Relaxed structures: amorphous SiO2/HfO2 with an oxide layer of 50% Li and 50% Tm

Each slab has the added oxide between SiO2 below and HfO2 above. Learned potentials melted, quenched and relaxed it. DFT then relaxed only its middle, for up to 12 steps.

A slab (Hf24Li4O104Si24Tm4), relaxed in r2SCAN:
160
Lattice="10.5 0 0 0 10.5 0 0 0 29" pbc="T T F"
O 8.5 3.417 5.242
O 6.526 1.433 5.76
Si 7.221 2.867 6.162
O 3.839 0.305 6.33
O 5.876 3.805 6.374
Si 9.366 3.855 6.631
Si 5.399 0.698 6.726
O 9.153 5.465 6.784
O 0.466 3.497 6.851
O 6.089 9.77 6.994
O 1.533 9.385 7.181
Si 2.679 0.043 7.478
O 8.234 2.994 7.514
O 3.312 3.668 7.475
O 7.688 7.738 7.572
O 1.906 1.447 7.71
Si 4.943 3.433 7.685
Si 1.785 3.06 7.777
O 5.182 1.82 7.917
Si 8.811 6.591 7.905
O 10.291 7.312 8.097
Si 6.584 8.789 8.162
Si 1.046 8.331 8.36
O 2.461 7.602 8.803
O 5.242 8.067 8.784
O 3.459 9.999 8.824
O 5.672 4.279 8.865
O 8.081 5.749 9.102
O 7.314 9.8 9.21
O 1.367 3.552 9.273
Si 3.756 8.474 9.355
O 0.505 9.265 9.574
Si 6.957 4.724 9.767
O 7.764 3.405 10.256
Si 1.252 4.009 10.82
Si 7.227 9.596 10.842
O 3.03 8.8 10.894
O 1.097 5.629 11.012
O 6.413 5.556 11.032
Si 1.363 9.213 10.997
O 10.3 3.45 11.189
O 6.606 8.139 11.152
O 6.258 0.232 11.428
Si 8.774 3.094 11.489
O 8.743 9.522 11.503
O 0.781 0.117 11.605
O 8.851 1.524 11.816
O 2.427 3.445 11.763
Li 8.965 5.742 11.894
O 0.821 8.082 12.037
Si 9.729 0.221 12.131
Si 6.388 6.81 12.087
O 4.155 1.586 12.338
Si 1.081 6.454 12.452
O 8.316 4.061 12.666
Si 5.355 0.573 12.768
Li 3.784 8.27 12.754
O 5.022 6.855 12.869
Si 3.174 2.706 13.023
O 7.703 6.708 13.048
O 10.174 6.229 13.208
O 2.426 6.268 13.217
O 4.821 9.701 13.423
O 9.694 10.383 13.686
Tm 9.282 8.194 13.813
O 6.337 1.269 13.86
O 2.011 2.012 13.935
O 4.074 3.664 13.987
Hf 8.17 4.927 14.477
Tm 4.057 5.888 14.537
O 6.122 4.811 15.002
Tm 8.25 0.798 15.118
O 7.921 9.103 15.223
O 7.762 2.954 15.291
O 1.805 10.303 15.29
Si 2.325 1.352 15.408
O 9.797 4.396 15.426
O 2.9 7.83 15.364
Tm 5.719 9.395 15.385
Hf 5.568 2.678 15.491
O 0.123 8.209 15.553
O 3.911 1.466 15.653
O 5.392 7.277 15.799
Si 1.646 8.776 15.795
O 8.082 6.453 15.97
O 6.421 0.863 16.381
O 1.477 2.161 16.547
O 9.354 1.263 16.872
Hf 9.129 3.301 16.866
Hf 6.228 5.574 16.955
O 3.968 5.541 17.06
Hf 8.861 7.983 17.066
O 5.641 3.523 17.284
Hf 3.964 7.672 17.326
O 4.683 9.563 17.263
O 2.041 8.774 17.405
O 7.794 4.431 17.776
O 7.429 9.208 17.828
O 10.193 9.35 17.992
Si 1.352 2.662 18.107
O 0.204 3.905 18.091
Hf 5.963 0.298 18.354
O 5.824 6.986 18.377
O 0.477 7.021 18.469
O 2.776 3.169 18.607
Si 0.994 8.546 18.671
O 8.533 6.965 18.817
Hf 9.46 0.517 18.88
O 7.771 1.63 18.864
O 0.666 1.526 19.028
Hf 3.395 5.089 19.103
O 3.215 7.072 19.06
O 5.274 1.8 19.367
Hf 6.716 3.295 19.4
Hf 10.185 5.445 19.507
Hf 7.033 8.124 19.603
O 5.41 9.451 19.849
O 5.13 4.535 19.939
Li 3.416 8.707 19.944
O 1.574 9.324 19.915
O 1.548 4.979 20.046
Li 3.547 2.03 20.054
O 8.554 4.369 20.077
O 8.466 9.665 20.058
O 3.335 8.264 21.65
O 3.334 3.012 21.659
O 6.83 3.016 21.661
O 10.336 3.02 21.657
O 6.835 8.268 21.654
O 10.335 8.27 21.658
O 6.837 0.295 21.847
O 10.336 0.296 21.844
O 3.334 5.538 21.846
O 6.836 5.543 21.849
O 3.336 0.291 21.852
O 10.334 5.547 21.855
Hf 1.582 4.428 22.14
Hf 5.085 4.423 22.14
Hf 8.585 4.43 22.142
Hf 1.585 9.678 22.136
Hf 5.087 9.678 22.136
Hf 8.586 9.679 22.137
Hf 3.335 1.761 23.243
Hf 6.836 1.761 23.242
Hf 10.337 1.763 23.238
Hf 3.336 7.012 23.233
Hf 6.836 7.014 23.237
Hf 10.336 7.017 23.243
O 1.581 3.055 23.615
O 5.081 3.056 23.619
O 8.587 3.055 23.612
O 1.587 8.307 23.609
O 5.084 8.306 23.608
O 8.585 8.309 23.61
O 1.584 0.613 23.665
O 5.088 0.615 23.664
O 8.586 0.613 23.665
O 1.587 5.866 23.666
O 5.085 5.865 23.66
O 8.583 5.867 23.671

A slab (Hf24Li4O104Si24Tm4), relaxed in r2SCAN:
160
Lattice="10.5 0 0 0 10.5 0 0 0 28" pbc="T T F"
O 1.021 2.878 5.221
O 8.848 3.365 5.201
O 8.934 8.699 5.349
O 9.662 0.844 5.352
O 3.728 3.622 5.387
O 1.872 5.429 5.408
O 8.555 5.945 5.431
O 5.6 1.878 5.689
Si 10.038 2.383 5.741
O 6.349 4.383 5.683
Si 2.183 3.877 5.817
Si 7.954 4.515 5.947
O 3.03 7.819 6.035
Si 5.149 3.364 6.135
Si 8.817 10.15 6.084
Si 9.135 7.288 6.15
O 4.617 9.996 6.204
O 7.244 10.468 6.2
O 0.26 7.228 6.328
Si 1.817 6.752 6.363
Si 5.798 0.552 6.58
Si 4.233 8.568 6.87
O 5.679 7.827 7.065
O 10.024 2.492 7.369
O 2.139 3.711 7.438
O 8.223 7.359 7.509
O 8.171 4.303 7.563
O 9.385 9.998 7.585
O 4.959 3.397 7.763
O 2.187 6.271 7.875
O 5.723 0.973 8.162
Si 6.803 7.678 8.234
Si 9.48 3.697 8.311
O 0.044 4.913 8.414
O 3.749 8.803 8.384
O 1.15 9.013 8.382
Si 1.66 4.864 8.47
Si 5.06 2.278 8.939
Si 10.202 9.527 8.866
O 6.377 6.454 9.17
O 7.004 8.917 9.303
Si 2.473 8.843 9.39
O 9.057 2.958 9.697
O 9.497 8.398 9.74
O 10.455 0.33 9.811
Li 7.504 1.177 9.795
O 3.749 1.905 9.812
O 6.219 2.684 10.002
O 1.961 4.757 10.019
O 4.239 5.523 10.278
O 2.41 7.492 10.291
O 2.625 10.132 10.394
Si 8.118 8.784 10.518
Si 5.683 6.15 10.595
Si 2.755 5.951 10.801
Si 3.344 0.931 11.086
O 8.327 10.341 11.07
O 6.674 5.026 11.247
Si 9.939 0.257 11.35
Si 9.266 3.163 11.317
Si 6.383 3.455 11.466
O 9.925 4.527 11.651
O 5.455 7.256 11.711
O 8.022 7.734 11.669
O 4.744 0.394 11.77
O 9.96 1.778 11.931
O 7.801 2.855 12
O 2.45 1.652 12.27
O 0.209 9.766 12.304
O 5.185 3.185 12.438
O 2.43 5.86 12.352
Li 3.939 6.994 12.989
O 3.447 9.196 13.222
Si 4.841 10.026 13.151
Tm 0.374 5.521 13.254
Hf 6.962 7.211 13.27
O 6.125 9.091 13.397
Si 1.834 2.181 13.793
Hf 1.552 9.377 13.815
O 0.624 3.285 13.897
O 8.616 6.122 13.951
O 1 7.53 13.98
O 5.353 6.306 14.149
O 5.151 0.509 14.446
O 1.103 0.838 14.399
Tm 9.205 1.783 14.43
Tm 5.22 2.683 14.427
O 8.228 0.017 14.599
O 3.047 2.746 14.723
O 7.381 2.931 14.964
O 7.301 7.899 15.302
O 0.299 5.591 15.427
Hf 6.687 9.831 15.489
O 2.208 8.94 15.738
Hf 8.834 6.521 15.898
Li 0.207 3.753 15.978
Hf 5.227 6.604 16.042
Hf 1.58 6.968 16.047
O 5.26 3.996 16.201
O 3.335 5.949 16.244
O 4.9 8.588 16.421
O 9.457 1.899 16.509
O 10.057 7.978 16.54
Hf 7.234 3.849 16.721
O 6.959 5.89 16.782
O 3.952 1.199 16.911
O 9.098 4.692 16.93
Tm 3.286 3.474 16.965
Hf 3.367 9.811 17.214
O 6.891 0.288 17.292
O 1.33 3.87 17.496
O 1.349 6.733 18.028
Hf 8.671 1.308 18.149
O 6.989 2.6 18.247
O 1.676 9.693 18.287
Hf 5.321 1.357 18.509
Hf 10.448 4.81 18.514
Hf 0.109 8.35 18.491
O 4.128 2.909 18.896
O 9.402 10.052 18.877
O 9.516 3.01 18.999
O 9.478 6.607 18.969
O 4.345 10.118 18.955
Li 1.516 0.838 19.293
O 0.227 1.281 20.599
O 5.48 1.284 20.619
O 0.227 4.776 20.603
O 5.478 4.782 20.618
O 0.228 8.282 20.601
O 5.48 8.278 20.617
O 2.952 1.28 20.806
O 8.198 1.277 20.803
O 2.953 4.777 20.808
O 8.198 4.779 20.796
O 2.954 8.281 20.808
O 8.199 8.277 20.793
Hf 4.07 3.028 21.104
Hf 9.316 3.029 21.081
Hf 4.071 6.53 21.101
Hf 9.318 6.528 21.081
Hf 4.068 10.031 21.1
Hf 9.316 10.028 21.08
Hf 1.475 1.278 22.189
Hf 6.734 1.276 22.2
Hf 1.479 4.775 22.191
Hf 6.735 4.778 22.197
Hf 1.479 8.279 22.188
Hf 6.736 8.275 22.196
O 0.185 3.027 22.556
O 2.627 3.025 22.625
O 5.44 3.032 22.578
O 7.883 3.029 22.614
O 0.186 6.529 22.555
O 2.625 6.528 22.618
O 5.439 6.529 22.577
O 7.884 6.528 22.612
O 0.183 10.034 22.554
O 2.624 10.028 22.621
O 5.439 10.031 22.572
O 7.882 10.022 22.614

A slab (Hf24Li4O104Si24Tm4), relaxed in r2SCAN:
160
Lattice="10.5 0 0 0 10.5 0 0 0 28" pbc="T T F"
O 0.058 4.29 5.019
O 0.013 8.662 5.01
O 9.067 2.102 5.127
O 8.322 10.027 5.089
O 1.52 6.485 5.261
O 8.272 7.332 5.284
O 6.614 1.457 5.408
O 2.605 4.09 5.383
O 2.578 8.879 5.35
O 8.034 4.657 5.481
Si 9.26 3.594 5.687
Si 1.286 8.006 5.739
Si 9.034 8.709 5.66
Si 8.101 0.973 5.763
Si 1.323 4.971 5.758
O 4.821 10.1 5.774
O 4.25 2.17 5.867
O 4.728 7.453 5.904
O 4.949 4.838 6.206
Si 3.943 8.838 6.2
Si 5.319 1.043 6.263
Si 3.852 3.66 6.296
Si 8.076 6.075 6.287
Si 5.199 6.271 6.91
O 6.773 6.34 7.171
O 9.481 3.463 7.304
O 9.126 8.83 7.284
O 8.233 0.871 7.386
O 1.112 4.947 7.386
O 9.29 6.03 7.369
O 1.049 8.034 7.351
O 3.565 8.89 7.779
O 5.707 0.946 7.854
O 3.523 3.583 7.856
Si 10.117 4.784 8.008
Si 10.39 8.672 8.287
O 4.507 6.543 8.358
Si 7.152 0.854 8.605
O 1.491 1.993 8.633
O 0.31 10.154 8.756
Si 3.628 7.736 8.993
Si 2.641 3.124 9.124
O 7.606 2.278 9.321
O 9.66 4.326 9.507
Si 0.756 0.941 9.582
O 2.323 6.995 9.636
O 9.967 7.845 9.589
O 7.169 10.183 9.704
O 1.909 4.372 9.864
Si 8.925 2.934 10.031
O 3.701 2.528 10.176
O 10.013 1.73 10.256
O 4.324 8.371 10.315
O 1.841 0.458 10.694
Si 1.989 5.763 10.718
O 5.544 1.065 11.209
Si 10.294 7.613 11.156
Si 6.751 0.022 11.258
O 0.489 6.174 11.265
Si 4.659 2.405 11.463
O 8.397 3.331 11.502
O 5.73 3.608 11.596
O 0.827 8.785 11.713
O 7.215 5.735 11.897
Si 4.537 8.533 11.908
O 6.069 9.19 11.947
O 2.919 5.644 11.989
Si 1.833 10.038 12.004
O 8.049 0.382 12.104
O 9.05 7.938 12.123
Si 7.144 4.188 12.157
O 3.316 9.509 12.453
O 3.78 2.252 12.811
O 4.815 7.376 12.987
Tm 7.131 7.444 13.015
Li 8.291 2.078 13.065
O 1.068 0.278 13.207
Tm 9.528 9.856 13.224
O 7.458 3.739 13.697
Tm 3.411 5.798 14.03
O 9.292 1.152 14.43
O 5.981 1.076 14.502
Tm 0.914 2.012 14.632
O 4.944 4.251 14.553
O 8.036 9.126 14.62
Li 3.04 9.45 14.571
Hf 4.412 2.251 14.706
O 1.89 4.007 14.781
O 7.194 6.494 14.873
O 2.518 7.598 14.916
O 2.761 0.904 15.199
Hf 6.812 4.539 15.443
Hf 7.56 0.394 15.514
O 3.698 2.953 16.526
O 6.244 2.727 16.559
O 8.491 4.211 16.639
O 3.356 5.787 16.596
Hf 6.939 7.633 16.57
O 6.442 9.622 16.722
O 1.015 2.28 16.794
Hf 2.031 4.177 16.764
Hf 2.127 7.593 16.841
O 0.873 9.157 16.815
O 5.998 5.811 16.874
O 8.609 1.15 17.066
O 3.475 9.289 17.126
Hf 2.036 0.321 17.193
O 0.737 5.805 17.218
O 8.602 7.359 17.495
Hf 7.834 2.732 17.882
Hf 4.721 2.594 18.147
O 5.527 7.767 18.203
Hf 9.514 5.848 18.334
Hf 4.588 5.916 18.323
Hf 5.056 9.725 18.389
O 3.431 1.11 18.513
Li 10.451 1.731 18.506
Li 10.065 9.603 18.534
O 6.134 1.05 18.658
O 3.118 4.178 18.727
O 5.844 4.103 18.772
O 1.026 0.28 18.883
O 2.807 7.115 18.908
O 8.399 4.392 19.108
O 8.769 1.892 19.683
O 0.886 2.516 19.988
O 0.574 5.635 19.992
O 3.852 9.787 20.037
O 8.892 6.723 20.166
O 9.064 9.553 20.222
O 5.475 5.937 20.282
O 6.379 9.311 20.363
Hf 1.982 4.106 20.528
Hf 6.967 4.418 20.549
Hf 7.409 0.657 20.631
Hf 2.268 0.76 20.563
O 6.272 2.497 20.704
Hf 1.874 7.367 20.785
O 1.416 9.336 20.9
O 3.295 2.656 21.055
Hf 7.546 7.84 21.311
Hf 9.966 2.342 21.474
O 2.91 5.562 21.534
O 8.6 3.837 21.595
Hf 9.755 5.65 21.691
Hf 4.754 9.477 21.766
Hf 10.139 9.62 21.932
O 7.477 5.913 21.997
O 3.458 7.89 21.992
O 8.789 0.798 22.139
O 0.787 0.892 22.084
Hf 4.881 2.247 22.137
O 0.562 4.03 22.116
Hf 4.765 6.15 22.097
O 0.338 7.31 22.177
O 3.559 0.539 22.296
O 6.073 0.557 22.257
O 5.843 7.863 22.53
O 5.212 4.197 22.611
O 8.605 8.598 22.704

A slab (Hf24Li4O104Si24Tm4), relaxed in r2SCAN:
160
Lattice="10.5 0 0 0 10.5 0 0 0 28" pbc="T T F"
O 4.976 3.59 5.255
O 7.311 4.863 5.307
O 5.118 6.359 5.316
O 6.064 8.851 5.367
O 5.819 0.955 5.457
O 8.28 0.032 5.588
O 0.345 1.408 5.634
O 8.697 2.614 5.561
O 3.318 1.573 5.734
Si 5.746 4.946 5.772
Si 4.845 2.131 6.007
Si 5.002 7.804 6.045
O 3.46 8.271 5.971
Si 6.719 10.214 5.992
Si 9.296 1.217 6.137
Si 8.514 4.124 6.119
O 9.864 5.05 6.065
Si 1.825 1.175 6.311
O 1.703 10.051 6.317
O 1.164 7.209 6.522
Si 2.095 8.552 6.797
Si 0.31 5.913 7.096
O 5.679 4.941 7.404
O 5.481 2.404 7.517
O 1.847 2.175 7.599
O 7.958 3.794 7.616
O 5.318 7.782 7.645
O 6.62 9.999 7.629
O 9.252 0.925 7.767
O 1.253 4.799 7.829
Si 6.4 3.652 8.088
O 9.771 6.56 8.122
O 2.117 8.838 8.396
Si 1.799 3.466 8.578
Si 5.643 9.071 8.579
Li 5.507 6.316 8.792
O 8.858 8.914 8.796
O 4.357 10.012 8.896
Si 8.931 0.062 9.135
O 3.166 3.781 9.327
Si 9.342 7.456 9.437
O 3.903 6.297 9.509
O 0.719 2.842 9.608
Si 2.933 9.737 9.587
O 6.319 3.849 9.682
O 6.321 8.402 9.802
Li 2.288 7.258 9.852
O 10.321 0.241 9.971
O 7.741 0.589 10.02
O 2.27 0.618 10.086
Si 3.37 5.07 10.324
O 8.061 6.789 10.338
Si 0.844 1.403 10.387
O 0.104 7.219 10.468
O 3.21 8.689 10.813
O 1.995 5.592 11.002
Si 7.023 7.875 11.161
Si 5.882 3.723 11.262
Li 8.337 5.007 11.309
O 4.388 4.435 11.441
O 10.157 4.751 11.575
Si 0.591 6.12 11.687
O 5.307 10.073 11.714
O 0.581 1.959 11.869
O 5.557 7.408 11.898
O 6.048 2.331 11.967
Si 4.454 8.779 11.977
Tm 7.226 0.445 12.117
O 7.891 8.826 12.052
O 6.709 4.798 12.175
Si 10.236 3.255 12.429
O 8.691 2.873 12.572
O 0.675 6.852 13.08
Hf 5.056 5.678 13.371
O 3.803 8.804 13.409
O 3.267 6.078 13.583
O 0.593 3.703 13.701
Li 4.385 0.232 13.791
Tm 7.016 3.122 13.987
O 8.57 0.487 14.059
O 6.15 0.713 14.221
O 4.972 3.884 14.295
Tm 2.315 7.752 14.434
O 1.16 9.554 14.438
O 3.043 1.259 14.667
O 6.179 6.514 14.739
Tm 9.597 9.239 14.772
O 8.266 4.801 14.948
O 8.722 7.367 15.047
Si 7.411 0.589 15.242
Hf 3.299 3.058 15.394
Hf 10.395 4.475 15.378
Si 7.633 6.282 15.391
O 7.288 2.097 15.933
O 1.927 4.63 15.882
Hf 1.93 0.125 16.075
O 10.053 2.858 16.282
O 3.011 8.892 16.267
O 7.854 9.945 16.301
O 0.013 9.939 16.642
O 2.125 2.109 16.832
O 4.692 2.749 16.804
O 10.432 5.955 16.832
O 7.257 6.158 17.036
O 3.739 6.306 17.082
Hf 1.924 5.526 17.791
Hf 6.645 2.538 17.873
Hf 5.389 6.044 17.992
O 2.876 0.129 18.106
Hf 9.165 9.903 18.098
Hf 9.81 2.576 18.233
O 8.219 3.929 18.182
O 8.189 1.249 18.282
Hf 9.056 5.911 18.273
Hf 3.378 8.704 18.255
Hf 3.523 2.128 18.373
O 9.041 7.894 18.386
O 2.865 4.052 18.573
O 1.855 7.529 18.596
O 5.428 1.181 18.725
O 5.282 7.873 18.718
O 0.14 0.799 18.783
O 5.683 4.229 18.75
O 0.213 4.433 18.766
O 4.222 2.546 20.372
O 9.473 2.542 20.371
O 4.224 6.039 20.366
O 9.472 6.044 20.366
O 4.222 9.556 20.364
O 9.47 9.555 20.363
O 1.497 2.545 20.57
O 6.747 2.541 20.56
O 1.494 6.041 20.563
O 6.746 6.037 20.567
O 1.495 9.546 20.56
O 6.744 9.541 20.564
Hf 0.379 0.794 20.855
Hf 5.628 0.792 20.852
Hf 0.381 4.291 20.858
Hf 5.629 4.288 20.857
Hf 0.382 7.794 20.85
Hf 5.634 7.79 20.854
Hf 2.967 6.041 21.949
Hf 2.966 9.546 21.948
Hf 8.217 9.543 21.949
Hf 2.965 2.543 21.957
Hf 8.212 2.539 21.953
Hf 8.217 6.038 21.952
O 4.255 0.794 22.326
O 9.504 0.791 22.327
O 4.257 4.293 22.33
O 9.504 4.293 22.326
O 4.258 7.795 22.319
O 9.509 7.795 22.319
O 1.813 0.791 22.381
O 7.061 0.792 22.378
O 1.816 4.295 22.384
O 7.065 4.287 22.382
O 1.82 7.794 22.372
O 7.07 7.789 22.378

A slab (Hf24Li4O104Si24Tm4), relaxed in r2SCAN:
160
Lattice="10.5 0 0 0 10.5 0 0 0 29" pbc="T T F"
O 4.485 0.013 5.125
O 4.401 7.62 5.187
O 4.502 2.638 5.671
Si 3.951 9.093 5.723
O 2.312 8.982 5.765
O 3.802 5.15 5.867
Si 5.057 1.201 6.122
O 6.688 1.162 6.287
O 2.048 3.235 6.499
Si 3.596 3.694 6.515
Si 4.222 6.594 6.468
O 0.42 6.954 6.902
Si 1.615 8.083 6.974
O 10.227 4.294 7.124
O 8.996 0.065 7.173
O 5.656 6.439 7.21
O 4.698 9.013 7.187
O 8.428 6.353 7.4
O 2.917 7.122 7.383
Si 7.608 0.792 7.603
O 4.47 0.941 7.639
Si 0.862 3.185 7.599
Si 9.959 5.845 7.641
O 0.477 1.61 7.782
O 0.916 9.347 7.775
Si 10.395 0.1 8.036
O 4.059 3.789 8.063
Si 6.963 6.134 8.102
Si 5.059 10.08 8.335
O 6.933 4.547 8.393
O 8.03 2.126 8.474
O 6.671 10.283 8.502
O 1.39 3.783 9.026
O 10.289 5.861 9.207
Si 7.234 3.236 9.321
Si 4.314 3.157 9.524
O 6.82 6.906 9.529
O 9.944 0.096 9.581
O 5.809 2.565 9.671
O 4.429 9.758 9.741
O 3.308 1.988 9.985
Si 0.9 5.001 9.973
O 8.776 8.396 10.072
Li 2.688 9.444 10.193
O 2.087 6.043 10.353
O 4.177 4.257 10.698
Si 7.865 7.258 10.732
Si 8.973 9.882 10.681
O 8.033 3.452 10.764
Li 5.779 10.25 11.073
O 7.743 0.25 11.16
O 1.575 0.592 11.185
O 8.684 5.949 11.201
O 0.282 4.349 11.334
Si 2.811 1.639 11.471
O 6.36 5.134 11.748
Si 2.634 6.669 11.745
O 2.469 8.261 11.783
Si 7.91 4.7 11.875
Li 8.448 1.803 11.974
O 9.991 9.63 11.967
Si 4.834 4.826 12.064
O 2.258 2.988 12.235
O 4.137 6.288 12.17
O 7.387 7.846 12.169
Si 0.487 0.3 12.371
O 3.829 0.779 12.373
Si 1.221 4.172 12.629
O 5.135 8.879 12.559
O 10.278 1.668 12.854
O 1.805 5.731 12.864
Hf 3.371 9.441 13.259
O 4.684 3.921 13.394
O 8.224 4.421 13.409
Si 6.385 8.247 13.351
O 1.408 10.342 13.652
O 0.714 3.988 14.149
O 6.984 9.469 14.331
O 6.086 7.036 14.414
O 2.528 7.965 14.563
O 2.691 1.87 14.731
Hf 0.761 1.991 14.718
Hf 4.421 2.753 15.027
O 4.433 9.552 15.018
O 5.728 1.276 15.143
Tm 1.715 6.013 15.15
Tm 7.429 5.309 15.261
Si 5.896 10.197 15.361
O 10.085 0.583 15.469
Tm 0.896 9.342 15.563
Tm 4.467 7.461 15.947
O 3.507 5.442 15.955
Li 7.946 8.646 15.998
O 5.872 3.831 16.217
O 8.42 6.874 16.303
O 8.439 3.904 16.536
O 0.205 5.554 16.494
O 0.601 2.449 16.777
O 6.249 9.488 16.794
O 3.519 2.819 16.923
O 1.324 7.723 16.914
O 9.597 9.165 16.907
O 1.782 0.001 17.111
O 7.749 1.046 17.112
Hf 9.632 0.608 17.519
O 5.452 6.31 17.546
Hf 10.124 4.072 17.615
Hf 9.921 7.23 17.611
Hf 7.104 2.868 17.71
Hf 4.428 4.504 17.714
O 3.86 8.378 17.773
Hf 2.181 1.828 18.164
Hf 2.156 9.014 18.539
O 5.792 1.508 18.734
Hf 6.641 10.242 18.7
O 8.893 2.763 18.825
O 9.752 5.612 18.878
O 5.919 3.911 18.997
O 1.073 3.504 19.061
O 3.381 5.494 19.105
O 0.432 0.979 19.194
Hf 4.69 7.163 19.236
O 0.385 8.389 19.245
O 8.548 10.244 19.165
O 2.878 0.241 19.486
O 3.479 2.754 19.498
O 6.068 8.595 19.709
O 8.6 7.642 19.994
O 3.037 8.003 20.205
Hf 10.149 2.499 20.48
Hf 5.178 2.385 20.616
Hf 2.468 4.28 20.566
Hf 9.691 9.391 20.747
O 5.63 6.329 20.843
Hf 9.799 6.106 20.85
O 5.896 0.433 20.955
O 1.351 5.803 21.099
Hf 2.255 0.712 21.334
O 9.444 4.137 21.381
Hf 7.117 7.755 21.416
O 9.403 0.969 21.477
O 1.502 2.64 21.507
O 4.136 4.264 21.609
O 0.969 9.767 21.638
O 6.924 2.844 21.672
O 10.383 7.678 21.886
Hf 1.974 7.836 21.89
O 8.059 9.435 22.033
O 8.18 6.177 22.122
O 3.971 1.455 22.158
Hf 7.692 1.093 22.593
Hf 4.778 5.977 22.632
O 3.091 9.569 22.59
Hf 5.01 10.02 22.572
O 5.576 8.048 22.742
Hf 7.817 4.22 22.807
O 3.024 6.709 23.134
O 6.162 4.979 23.606
O 8.415 2.564 23.711
O 6.25 0.401 23.762

A slab (Hf24Li4O104Si24Tm4), relaxed in r2SCAN:
160
Lattice="10.5 0 0 0 10.5 0 0 0 28" pbc="T T F"
O 0.985 2.749 5.04
O 1.237 5.369 5.166
O 4.037 5.784 5.238
O 2.121 0.061 5.414
O 10.129 0.573 5.415
O 2.299 7.861 5.392
O 9.185 4.072 5.622
Si 1.067 1.28 5.749
Si 0.334 4.105 5.737
O 6.572 4.59 5.726
Si 2.515 6.272 5.715
O 8.583 8.67 5.719
O 7.373 2.01 5.802
O 6.233 7.219 5.786
Si 5.492 5.781 6.052
Si 7.741 3.559 6.253
Si 1.964 9.177 6.289
Si 9.562 9.841 6.327
O 6.373 9.893 6.259
Si 7.108 8.425 6.418
Si 7.122 0.737 6.817
O 0.416 9.106 6.839
O 8.574 0.166 7.344
O 1.441 1.63 7.318
O 0.587 4.054 7.338
O 2.531 6.176 7.332
O 5.068 5.57 7.612
O 2.905 9.26 7.615
O 7.752 3.458 7.909
O 3.155 3.699 7.882
O 7.347 8.009 7.978
O 6.284 1.317 8.073
Si 1.657 3.068 8.054
Si 3.575 5.255 8.166
O 5.228 9.313 8.914
Si 7.133 2.417 8.951
Si 3.606 9.33 9.05
Si 6.444 8.301 9.319
O 1.367 3.033 9.631
O 8.426 1.793 9.701
O 3.559 5.482 9.767
O 3.092 0.14 9.875
O 3.237 8.023 9.945
O 6.153 3.086 10.048
O 5.698 7.037 10.046
O 7.43 8.925 10.404
Si 4.151 6.807 10.491
Si 8.725 1.442 11.247
Si 3.367 0.544 11.412
O 9.303 10.405 11.354
O 4.651 1.511 11.504
Si 5.935 2.467 11.529
Tm 1.069 3.361 11.625
Si 8.381 9.063 11.7
O 7.275 1.681 11.972
O 9.871 2.281 11.98
O 3.997 6.56 12.076
O 2.173 1.329 12.232
O 9.213 7.793 12.152
O 3.645 9.645 12.214
O 5.644 3.642 12.604
Li 0.156 0.304 12.711
O 0.637 5.356 12.73
O 7.502 9.608 12.949
O 7.945 5.006 13.242
Si 6.502 4.513 13.677
Si 4.134 6.543 13.677
O 1.944 3.47 13.775
Tm 9.381 6.482 13.787
Si 3.737 9.533 13.833
Si 1.432 4.995 14.111
O 5.524 5.797 14.095
O 4.543 0.365 14.29
O 4.259 8.068 14.263
O 9.858 10.083 14.293
Hf 2.51 1.623 14.417
O 2.787 5.917 14.354
O 2.255 9.895 14.449
Si 8.243 10.02 14.357
O 7.579 0.916 14.84
O 6.61 3.651 15.084
O 0.272 5.145 15.233
O 7.795 8.75 15.283
Li 8.812 3.787 15.356
O 0.924 1.34 15.493
Hf 5.827 1.503 15.541
O 3.815 2.343 15.642
O 10.47 7.819 15.604
O 8.316 5.791 15.932
Hf 0.779 9.598 15.959
O 4.49 4.904 16.522
Hf 6.446 5.267 16.619
O 5.921 10.427 16.829
O 9.069 2.853 17.038
Hf 10.024 6.399 17.006
O 2.286 8.537 17.032
Hf 6.987 8.692 17.039
O 5.763 7.165 17.135
O 5.69 2.382 17.337
Hf 0.327 1.836 17.409
O 9.614 10.421 17.359
O 1.783 3.212 17.474
Tm 3.424 6.612 17.453
Hf 3.793 3.278 17.569
O 1.396 6.094 17.639
O 1.496 0.26 17.829
O 8.7 7.867 17.915
O 6.914 4.689 18.408
O 9.778 5.119 18.61
Hf 5.618 0.88 18.782
Hf 8.57 3.537 18.794
O 3.516 4.82 18.851
Hf 2.32 9.287 18.909
O 4.136 10.058 18.932
O 7.049 9.53 19.004
Hf 9.159 9.507 19.049
Tm 1.374 4.594 19.15
O 4.037 2.174 19.296
O 10.488 2.533 19.34
Li 5.154 8.598 19.307
O 7.278 2.036 19.43
O 3.562 7.59 19.358
O 0.325 8.516 19.421
Li 5.312 4.691 19.628
O 1.947 0.74 20.983
O 5.456 0.743 20.981
O 8.957 0.743 20.976
O 1.945 5.991 20.985
O 5.454 5.996 20.981
O 8.951 5.996 20.987
O 1.95 3.264 21.183
O 5.452 3.268 21.173
O 8.951 3.27 21.174
O 1.96 8.517 21.18
O 5.459 8.52 21.171
O 8.962 8.518 21.179
Hf 0.198 2.149 21.466
Hf 3.702 2.152 21.468
Hf 7.204 2.152 21.462
Hf 0.208 7.4 21.473
Hf 3.708 7.403 21.466
Hf 7.208 7.403 21.467
Hf 1.95 4.735 22.568
Hf 5.454 4.737 22.562
Hf 8.951 4.736 22.568
Hf 1.96 9.985 22.568
Hf 5.461 9.985 22.563
Hf 8.961 9.988 22.564
O 0.203 0.774 22.937
O 3.705 0.776 22.936
O 7.213 0.776 22.932
O 0.202 6.025 22.945
O 3.701 6.027 22.934
O 7.199 6.028 22.94
O 0.197 3.583 22.995
O 3.704 3.587 22.993
O 7.2 3.586 22.991
O 0.213 8.832 23
O 3.715 8.835 22.995
O 7.208 8.836 22.993
